Relaxed structures from a DFT study of the Σ25 (430)[001] symmetric tilt grain boundary in rock-salt MgO

They can include metastable forms and reference structures, such as a clean host or a free molecule. Learned potentials proposed many of the starting structures, and made any amorphous part.

One form of the boundary (70 Mg and 70 O atoms), relaxed in r2SCAN:
140
Lattice="4.2038 0 0 2.1019 10.5094 0 0 3.2862 30.0932" pbc="T T T"
Mg 3.153 6.735 0.307
O 5.255 6.748 0.312
Mg 3.153 9.666 0.697
O 5.255 9.669 0.697
Mg 1.051 2.085 0.946
O 3.153 2.084 0.949
Mg 1.051 5.04 1.4
O 3.153 5.045 1.41
O 3.153 8.003 2.056
Mg 5.255 8 2.057
O 1.051 0.414 2.323
Mg 3.153 0.417 2.327
O 1.051 3.339 2.559
Mg 3.153 3.356 2.571
Mg 3.153 6.364 3.329
O 5.255 6.383 3.334
Mg 3.153 9.281 3.76
O 5.255 9.28 3.759
Mg 1.051 1.702 3.912
O 3.153 1.703 3.915
Mg 1.051 4.575 4.116
O 3.153 4.59 4.146
O 3.153 7.681 5.236
Mg 5.255 7.689 5.242
O 1.051 3.076 5.442
Mg 3.153 3.094 5.448
O 3.153 10.653 5.354
Mg 5.255 10.655 5.358
Mg 1.051 1.562 6.885
O 3.153 1.564 6.884
Mg 1.051 4.421 6.893
O 3.153 4.43 6.894
Mg 3.153 6.359 6.889
O 5.255 6.367 6.887
Mg 3.153 9.18 6.88
O 5.255 9.169 6.881
O 1.051 3.072 8.337
Mg 3.153 3.09 8.333
O 3.153 10.643 8.406
Mg 5.255 10.646 8.404
O 3.153 7.672 8.538
Mg 5.255 7.687 8.528
O 3.153 4.582 9.646
Mg 1.051 4.566 9.676
O 3.153 1.687 9.846
Mg 1.051 1.685 9.851
Mg 3.153 9.259 10.006
O 5.255 9.255 10.005
Mg 3.153 6.344 10.486
O 1.051 6.358 10.488
O 1.051 3.327 11.217
Mg 3.153 3.341 11.206
O 3.153 10.889 11.424
Mg 5.255 10.893 11.422
O 3.153 7.972 11.742
Mg 5.255 7.974 11.742
Mg 1.051 5.027 12.418
O 3.153 5.031 12.411
Mg 1.051 2.054 12.789
O 3.153 2.055 12.785
Mg 3.153 9.617 13.064
O 5.255 9.618 13.063
O 1.051 6.708 13.549
Mg 3.153 6.702 13.549
O 1.051 3.76 14.076
Mg 3.153 3.764 14.071
O 3.153 11.299 14.39
Mg 5.255 11.3 14.389
O 3.153 8.36 14.765
Mg 5.255 8.361 14.767
Mg 1.051 5.434 15.326
O 3.153 5.436 15.328
Mg 1.051 2.496 15.705
O 3.153 2.497 15.703
Mg 3.153 10.032 16.022
O 5.255 10.036 16.017
Mg 3.153 7.093 16.544
O 5.255 7.088 16.544
O 1.051 4.178 17.031
Mg 3.153 4.178 17.029
O 3.153 11.74 17.308
Mg 5.255 11.741 17.304
O 3.153 8.764 17.683
Mg 5.255 8.769 17.676
Mg 1.051 5.822 18.351
O 3.153 5.823 18.351
Mg 1.051 2.903 18.671
O 3.153 2.907 18.669
Mg 3.153 10.455 18.887
O 5.255 10.469 18.876
O 5.255 7.438 19.605
Mg 3.153 7.452 19.607
O 1.051 4.54 20.088
Mg 3.153 4.537 20.087
O 3.153 12.109 20.247
Mg 5.255 12.111 20.242
O 3.153 9.214 20.447
Mg 5.255 9.229 20.418
Mg 1.051 6.109 21.565
O 3.153 6.123 21.555
Mg 1.051 3.15 21.69
O 3.153 3.153 21.687
Mg 3.153 10.706 21.761
O 5.255 10.724 21.756
O 1.051 4.627 23.212
Mg 3.153 4.616 23.213
O 1.051 7.428 23.206
Mg 3.153 7.437 23.205
O 3.153 9.366 23.199
Mg 5.255 9.375 23.2
O 3.153 12.232 23.21
Mg 5.255 12.233 23.209
Mg 3.153 10.701 24.645
Mg 1.051 3.141 24.735
O 3.153 3.143 24.739
O 5.255 10.72 24.651
Mg 1.051 6.107 24.852
O 3.153 6.114 24.857
O 3.153 9.206 25.947
Mg 5.255 9.22 25.977
O 3.153 12.093 26.178
Mg 5.255 12.094 26.182
O 1.051 4.515 26.334
Mg 3.153 4.515 26.333
O 1.051 7.413 26.759
Mg 3.153 7.432 26.764
Mg 3.153 10.44 27.522
O 5.255 10.457 27.534
Mg 3.153 13.379 27.766
O 5.255 13.381 27.771
Mg 1.051 5.796 28.036
O 3.153 5.793 28.037
O 3.153 8.751 28.683
Mg 5.255 8.756 28.693
O 3.153 11.712 29.145
Mg 5.255 11.711 29.148
O 1.051 4.127 29.397
Mg 3.153 4.13 29.396
O 1.051 7.048 29.781
Mg 3.153 7.061 29.786

One form of the boundary (71 Mg and 71 O atoms), relaxed in r2SCAN:
142
Lattice="4.2038 0 0 2.1019 10.5094 0 0 1.2239 30.4775" pbc="T T T"
O 1.051 5.255 0
Mg 3.153 5.255 0
Mg 3.153 8.217 0.63
O 5.255 8.217 0.625
Mg 1.051 0.629 0.804
O 3.153 0.627 0.801
O 3.153 3.522 1.046
Mg 1.051 3.544 1.059
O 3.153 6.576 1.909
Mg 5.255 6.554 1.902
O 3.153 9.483 2.288
Mg 5.255 9.482 2.288
O 1.051 1.893 2.404
Mg 3.153 1.892 2.4
Mg 3.153 4.744 2.637
O 1.051 4.759 2.667
Mg 3.153 7.875 3.792
O 5.255 7.869 3.786
Mg 1.051 0.339 3.869
O 3.153 0.338 3.865
Mg 1.051 3.274 3.957
O 3.153 3.254 3.951
O 1.051 1.757 5.394
Mg 3.153 1.756 5.396
O 1.051 4.621 5.395
Mg 3.153 4.612 5.397
O 3.153 9.366 5.407
Mg 5.255 9.375 5.407
O 3.153 6.559 5.455
Mg 5.255 6.551 5.453
Mg 1.051 3.292 6.841
O 3.153 3.273 6.845
Mg 1.051 0.34 6.923
O 3.153 0.338 6.926
Mg 3.153 7.892 7.073
O 5.255 7.882 7.081
O 1.051 4.801 8.142
Mg 3.153 4.785 8.17
O 1.051 1.898 8.36
Mg 3.153 1.898 8.366
O 3.153 9.473 8.536
Mg 5.255 9.475 8.536
O 3.153 6.574 9.003
Mg 5.255 6.557 9.004
O 3.153 3.544 9.717
Mg 1.051 3.558 9.706
Mg 1.051 0.605 9.948
O 3.153 0.601 9.951
Mg 3.153 8.196 10.267
O 5.255 8.197 10.267
O 1.051 5.256 10.898
Mg 3.153 5.251 10.906
O 1.051 2.276 11.3
Mg 3.153 2.277 11.304
O 3.153 9.849 11.599
Mg 5.255 9.848 11.599
O 3.153 6.94 12.042
Mg 5.255 6.931 12.044
Mg 1.051 3.982 12.562
O 3.153 3.976 12.566
Mg 1.051 1.021 12.93
O 3.153 1.018 12.931
Mg 3.153 8.598 13.295
O 5.255 8.601 13.294
O 1.051 5.665 13.782
Mg 3.153 5.663 13.782
O 1.051 2.71 14.223
Mg 3.153 2.713 14.224
O 3.153 10.278 14.588
Mg 5.255 10.276 14.588
O 3.153 7.342 14.997
Mg 5.255 7.338 15
Mg 1.051 4.395 15.478
O 3.153 4.391 15.48
Mg 1.051 1.457 15.889
O 3.153 1.456 15.89
Mg 3.153 9.02 16.254
O 5.255 9.024 16.254
Mg 3.153 6.07 16.696
O 5.255 6.069 16.696
O 1.051 3.133 17.183
Mg 3.153 3.135 17.182
O 3.153 10.716 17.547
Mg 5.255 10.713 17.548
O 3.153 7.757 17.912
Mg 5.255 7.752 17.916
Mg 1.051 4.802 18.433
O 3.153 4.793 18.435
Mg 1.051 1.885 18.879
O 3.153 1.885 18.878
Mg 3.153 9.457 19.174
O 5.255 9.458 19.177
Mg 3.153 6.482 19.572
O 5.255 6.477 19.58
O 1.051 3.537 20.211
Mg 3.153 3.537 20.21
O 3.153 11.133 20.527
Mg 5.255 11.128 20.53
O 3.153 8.19 20.76
Mg 5.255 8.175 20.771
Mg 1.051 5.176 21.474
O 3.153 5.159 21.474
Mg 1.051 2.259 21.942
O 3.153 2.26 21.941
Mg 3.153 9.836 22.112
O 5.255 9.835 22.117
Mg 3.153 6.948 22.307
O 5.255 6.933 22.336
Mg 3.153 3.842 23.404
O 1.051 3.851 23.397
Mg 5.255 8.441 23.637
O 3.153 8.46 23.633
O 3.153 11.395 23.551
Mg 5.255 11.393 23.554
Mg 1.051 5.182 25.025
O 3.153 5.174 25.022
Mg 1.051 2.359 25.071
O 3.153 2.368 25.07
Mg 3.153 7.121 25.081
O 5.255 7.112 25.082
Mg 3.153 9.978 25.082
O 5.255 9.976 25.084
O 3.153 8.479 26.527
Mg 5.255 8.459 26.521
O 3.153 11.395 26.613
Mg 5.255 11.394 26.609
O 1.051 3.864 26.691
Mg 3.153 3.859 26.686
Mg 3.153 6.989 27.841
O 5.255 6.975 27.811
Mg 3.153 9.841 28.077
O 5.255 9.84 28.074
Mg 1.051 2.252 28.189
O 3.153 2.251 28.189
Mg 1.051 5.18 28.576
O 3.153 5.158 28.568
O 3.153 8.211 29.431
Mg 5.255 8.189 29.418
O 3.153 11.106 29.676
Mg 5.255 11.104 29.674
Mg 3.153 3.517 29.847
O 1.051 3.516 29.852

One form of the boundary (70 Mg and 70 O atoms), relaxed in r2SCAN:
140
Lattice="4.2038 0 0 2.1019 10.5094 0 0 4.1493 30.0614" pbc="T T T"
O 1.051 5.255 0
Mg 3.153 5.255 0
Mg 3.153 8.217 0.629
O 5.255 8.217 0.625
Mg 1.051 0.629 0.804
O 3.153 0.627 0.802
O 3.153 3.523 1.047
Mg 1.051 3.544 1.06
O 3.153 6.576 1.909
Mg 5.255 6.554 1.902
O 3.153 9.483 2.288
Mg 5.255 9.482 2.288
O 1.051 1.893 2.404
Mg 3.153 1.892 2.401
Mg 3.153 4.744 2.638
O 1.051 4.759 2.668
Mg 3.153 7.874 3.791
O 5.255 7.869 3.786
Mg 3.153 10.848 3.868
O 5.255 10.847 3.865
Mg 1.051 3.274 3.958
O 3.153 3.254 3.952
O 1.051 1.756 5.394
Mg 3.153 1.755 5.396
O 1.051 4.62 5.398
Mg 3.153 4.611 5.398
O 3.153 9.365 5.406
Mg 5.255 9.373 5.406
Mg 5.255 6.55 5.452
O 3.153 6.559 5.454
Mg 1.051 3.291 6.842
O 3.153 3.272 6.847
Mg 3.153 10.847 6.922
O 5.255 10.845 6.925
Mg 3.153 7.891 7.072
O 5.255 7.88 7.08
O 1.051 4.798 8.146
Mg 3.153 4.782 8.174
O 1.051 1.895 8.359
Mg 3.153 1.894 8.365
O 3.153 9.468 8.535
Mg 5.255 9.47 8.534
O 3.153 6.569 9.011
Mg 5.255 6.552 9.011
O 3.153 3.541 9.72
Mg 1.051 3.554 9.709
Mg 3.153 11.108 9.944
O 5.255 11.104 9.947
Mg 3.153 8.191 10.27
O 5.255 8.191 10.27
Mg 3.153 5.247 10.913
O 1.051 5.253 10.907
O 1.051 2.271 11.296
Mg 3.153 2.271 11.3
O 3.153 9.839 11.595
Mg 5.255 9.84 11.595
O 3.153 6.933 12.056
Mg 5.255 6.925 12.057
Mg 1.051 3.979 12.566
O 3.153 3.975 12.57
Mg 3.153 11.52 12.918
O 5.255 11.517 12.918
Mg 3.153 8.588 13.301
O 5.255 8.588 13.299
O 1.051 5.662 13.804
Mg 3.153 5.66 13.803
O 1.051 2.707 14.21
Mg 3.153 2.708 14.211
O 3.153 10.26 14.571
Mg 5.255 10.26 14.574
Mg 1.051 7.329 15.031
O 3.153 7.329 15.031
Mg 1.051 4.398 15.487
O 3.153 4.399 15.49
Mg 3.153 11.951 15.85
O 5.255 11.952 15.851
Mg 3.153 8.999 16.259
O 5.255 8.997 16.257
O 1.051 6.07 16.763
Mg 3.153 6.07 16.761
O 1.051 3.141 17.144
Mg 3.153 3.139 17.144
O 3.153 10.684 17.491
Mg 5.255 10.68 17.495
Mg 1.051 7.733 18.005
O 3.153 7.726 18.005
Mg 1.051 4.819 18.466
O 3.153 4.819 18.467
Mg 3.153 12.388 18.761
O 5.255 12.388 18.765
Mg 3.153 9.412 19.148
O 5.255 9.406 19.155
O 1.051 6.468 19.792
Mg 3.153 6.468 19.792
O 1.051 3.555 20.115
Mg 3.153 3.55 20.117
O 3.153 11.118 20.342
Mg 5.255 11.104 20.352
Mg 1.051 8.106 21.05
O 3.153 8.09 21.05
Mg 1.051 5.189 21.527
O 3.153 5.191 21.527
Mg 3.153 12.765 21.696
O 5.255 12.763 21.702
Mg 3.153 9.877 21.887
O 5.255 9.861 21.916
O 1.051 6.779 22.981
Mg 3.153 6.768 22.989
O 1.051 3.814 23.136
Mg 3.153 3.811 23.139
O 3.153 11.387 23.215
Mg 5.255 11.368 23.219
Mg 1.051 8.109 24.61
O 3.153 8.1 24.607
Mg 1.051 5.285 24.656
O 3.153 5.294 24.655
Mg 3.153 10.047 24.663
O 5.255 10.038 24.663
Mg 3.153 12.904 24.665
O 5.255 12.903 24.667
O 3.153 11.405 26.11
Mg 5.255 11.384 26.104
O 1.051 3.811 26.197
Mg 3.153 3.811 26.193
O 1.051 6.79 26.276
Mg 3.153 6.785 26.27
Mg 3.153 9.914 27.424
O 5.255 9.9 27.393
Mg 3.153 12.767 27.661
O 5.255 12.765 27.657
Mg 1.051 5.177 27.773
O 3.153 5.176 27.773
Mg 1.051 8.105 28.16
O 3.153 8.083 28.153
O 3.153 11.136 29.015
Mg 5.255 11.115 29.001
O 3.153 14.032 29.26
Mg 5.255 14.029 29.257
O 1.051 6.442 29.437
Mg 3.153 6.442 29.432

One form of the boundary (70 Mg and 70 O atoms), relaxed in r2SCAN:
140
Lattice="4.2038 0 0 2.1019 10.5094 0 -2.1019 -1.4078 30.1012" pbc="T T T"
O 1.051 5.255 0
Mg 3.153 5.255 0
Mg 3.153 8.223 0.453
O 5.255 8.235 0.454
Mg 1.051 0.619 0.861
O 3.153 0.617 0.859
Mg 1.051 3.543 1.221
O 3.153 3.538 1.226
O 3.153 6.547 1.635
Mg 5.255 6.539 1.628
O 3.153 9.477 2.211
Mg 5.255 9.477 2.212
O 1.051 1.869 2.539
Mg 3.153 1.877 2.542
O 1.051 4.816 2.809
Mg 3.153 4.828 2.819
Mg 3.153 7.826 3.486
O 5.255 7.846 3.488
Mg 1.051 0.236 3.947
O 3.153 0.232 3.946
Mg 1.051 3.166 4.139
O 3.153 3.166 4.145
Mg 1.051 6.062 4.351
O 3.153 6.079 4.38
O 3.153 9.148 5.413
Mg 5.255 9.157 5.42
O 1.051 1.6 5.563
Mg 3.153 1.605 5.567
O 1.051 4.54 5.665
Mg 3.153 4.559 5.671
O 5.255 7.821 7.047
Mg 1.051 0.123 7.08
O 3.153 0.111 7.081
Mg 1.051 3.014 7.099
O 3.153 3.015 7.099
Mg 1.051 5.874 7.119
O 3.153 5.884 7.123
Mg 3.153 7.812 7.052
Mg 3.153 4.532 8.548
O 1.051 1.574 8.616
Mg 3.153 1.579 8.614
O 1.051 4.514 8.553
O 3.153 9.116 8.726
Mg 5.255 9.133 8.714
Mg 1.051 6.002 9.894
O 3.153 6.019 9.863
Mg 1.051 3.118 10.062
O 3.153 3.119 10.056
Mg 1.051 0.181 10.218
O 3.153 0.176 10.219
O 1.051 7.787 10.725
Mg 3.153 7.768 10.728
O 1.051 4.756 11.422
Mg 3.153 4.769 11.41
O 1.051 1.805 11.639
Mg 3.153 1.812 11.637
O 3.153 9.411 11.977
Mg 5.255 9.412 11.975
Mg 1.051 6.472 12.617
O 3.153 6.48 12.609
Mg 1.051 3.478 12.987
O 3.153 3.477 12.981
Mg 1.051 0.544 13.306
O 3.153 0.539 13.307
Mg 3.153 8.149 13.779
O 1.051 8.158 13.778
O 1.051 5.193 14.247
Mg 3.153 5.195 14.243
O 1.051 2.204 14.604
Mg 3.153 2.211 14.605
Mg -1.051 -0.704 15.051
O 1.051 -0.704 15.051
Mg 1.051 6.891 15.497
O 3.153 6.898 15.497
Mg 1.051 3.907 15.859
O 3.153 3.908 15.854
O 3.153 0.943 16.323
Mg 1.051 0.953 16.322
O 1.051 8.562 16.795
Mg 3.153 8.558 16.796
O 1.051 5.624 17.12
Mg 3.153 5.624 17.114
O 1.051 2.622 17.492
Mg 3.153 2.63 17.485
Mg -1.051 -0.311 18.127
O 1.051 -0.309 18.124
Mg 1.051 7.289 18.464
O 3.153 7.297 18.463
Mg 1.051 4.333 18.691
O 3.153 4.346 18.679
Mg 1.051 1.334 19.373
O 3.153 1.315 19.377
O 1.051 8.925 19.882
Mg 3.153 8.921 19.883
O 1.051 5.983 20.045
Mg 3.153 5.984 20.039
O 1.051 3.083 20.238
Mg 3.153 3.099 20.207
Mg -1.051 -0.032 21.387
O 1.051 -0.014 21.375
O 3.153 4.587 21.548
Mg 1.051 7.522 21.487
O 3.153 7.528 21.485
Mg 1.051 4.57 21.553
Mg 1.051 1.289 23.049
O 1.051 3.217 22.978
Mg 3.153 3.228 22.982
O 1.051 6.087 23.002
Mg 3.153 6.088 23.002
O 1.051 8.991 23.021
Mg 3.153 8.979 23.021
O -1.051 1.281 23.054
Mg 1.051 4.543 24.431
O 3.153 4.562 24.436
Mg 1.051 7.496 24.534
O 3.153 7.502 24.538
Mg -1.051 -0.056 24.681
O 1.051 -0.047 24.688
O 1.051 3.023 25.721
Mg 3.153 3.04 25.751
O 1.051 5.936 25.956
Mg 3.153 5.935 25.963
O 1.051 8.869 26.155
Mg 3.153 8.866 26.154
O -1.051 1.256 26.613
Mg 1.051 1.276 26.616
Mg 1.051 4.273 27.282
O 3.153 4.286 27.292
Mg 1.051 7.224 27.56
O 3.153 7.233 27.562
Mg -1.051 -0.375 27.889
O 1.051 -0.375 27.891
Mg -1.051 2.563 28.473
O 1.051 2.554 28.466
O 1.051 5.563 28.875
Mg 3.153 5.559 28.88
O 1.051 8.485 29.242
Mg 3.153 8.483 29.24
O -1.051 0.867 29.647
Mg 1.051 0.878 29.648
